Relaxed crystal structures

RuTe2 (C2/m), no spin, relaxed in r2SCAN:
{"group": "C2/m", "cell": {"a": 19.753, "b": 4.057, "c": 5.426, "beta": 96.28}, "sites": [["Ru", "2a", 0, 0, 0], ["Ru", "4i", 0.34, 0, 0.4435], ["Te", "4i", 0.1213, 0, 0.8246], ["Te", "4i", 0.2041, 0, 0.3023], ["Te", "4i", 0.4581, 0, 0.7046]]}

Sr3CoIrO6 (R-3c), relaxed in r2SCAN:
{"group": "R-3c", "cell": {"a": 9.619, "c": 11.045}, "sites": [["Sr", "18e", 0.3659, 0, 0.25], ["Co", "6a", 0, 0, 0.25], ["Ir", "6b", 0, 0, 0], ["O", "36f", 0.0204, 0.1722, 0.3841]]}

Ca3CoIrO6 (R-3c), relaxed in r2SCAN:
{"group": "R-3c", "cell": {"a": 9.173, "c": 10.808}, "sites": [["Ca", "18e", 0.3649, 0, 0.25], ["Co", "6a", 0, 0, 0.25], ["Ir", "6b", 0, 0, 0], ["O", "36f", 0.0231, 0.1813, 0.3839]]}

Sr2GdIrO6 (C2/m), relaxed in r2SCAN:
{"group": "C2/m", "cell": {"a": 9.979, "b": 5.809, "c": 5.892, "beta": 124.91}, "sites": [["Sr", "4i", 0.2455, 0, 0.7333], ["Gd", "2a", 0, 0, 0], ["Ir", "2d", 0, 0.5, 0.5], ["O", "4i", 0.2699, 0, 0.1878], ["O", "8j", 0.0458, 0.263, 0.3143]]}
